Relaxed structures from a DFT study of the gas-phase reaction Si(CH3)3(OCH3) + Si(OH)2(OSiH3)2 → Si(CH3)3(OSi(OH)(OSiH3)2) + CH3OH; second reactant: a molecular model of a geminal silanol, surface modeled: silica

They can include metastable forms and fragments. Learned potentials proposed many of the starting structures.

The products' complex (4 C, 20 H, 5 O and 4 Si atoms, singlet), relaxed in ωB97X-D3(BJ):
33
pbc="F F F"
C 1.474 -3.41 0.001
H 1.595 -4.344 0.568
H 2.117 -3.459 -0.895
H 1.806 -2.567 0.634
O 0.098 -3.299 -0.35
Si 0.233 0.743 -1.544
C 1.073 -0.153 -2.944
H 0.401 -0.902 -3.395
H 1.978 -0.673 -2.591
H 1.375 0.548 -3.738
C 1.376 1.967 -0.729
H 1.691 2.744 -1.445
H 2.28 1.471 -0.342
H 0.877 2.469 0.114
C -1.328 1.584 -2.114
H -1.113 2.31 -2.915
H -1.804 2.132 -1.285
H -2.055 0.853 -2.503
O -1.208 -1.772 1.603
H -0.907 -2.552 1.098
Si -0.515 -0.376 1.159
O -0.178 -0.433 -0.435
H -0.017 -2.446 -0.797
O -1.535 0.847 1.495
Si -3.17 1.015 1.388
H -3.811 0.608 2.661
H -3.457 2.446 1.121
H -3.699 0.19 0.272
O 0.867 -0.075 1.961
Si 1.284 0.913 3.206
H 1.219 2.335 2.782
H 2.676 0.581 3.595
H 0.378 0.708 4.364

The reactants' complex (4 C, 20 H, 5 O and 4 Si atoms, singlet), relaxed in ωB97X-D3(BJ):
33
pbc="F F F"
C 2.33 1.363 0.272
H 2.652 0.359 -0.05
H 2.928 2.121 -0.263
H 2.523 1.454 1.351
O 0.942 1.563 0.044
Si 0.235 1.219 -1.437
C 0.418 -0.597 -1.817
H -0.105 -1.208 -1.066
H 1.473 -0.91 -1.853
H -0.026 -0.821 -2.801
C 1.073 2.237 -2.759
H 0.58 2.08 -3.732
H 2.132 1.958 -2.877
H 1.024 3.312 -2.524
C -1.549 1.695 -1.222
H -2.138 1.413 -2.11
H -1.656 2.78 -1.07
H -1.984 1.186 -0.349
O -1.168 -1.287 3.608
H -0.963 -0.771 4.393
Si -0.572 -0.732 2.19
O -0.525 0.886 2.25
H -0.027 1.3 1.514
O 0.917 -1.31 1.869
Si 1.616 -2.654 1.248
H 0.64 -3.451 0.464
H 2.164 -3.488 2.348
H 2.732 -2.235 0.361
O -1.548 -1.316 1.025
Si -3.165 -1.496 0.81
H -3.417 -1.56 -0.652
H -3.9 -0.34 1.385
H -3.635 -2.75 1.448
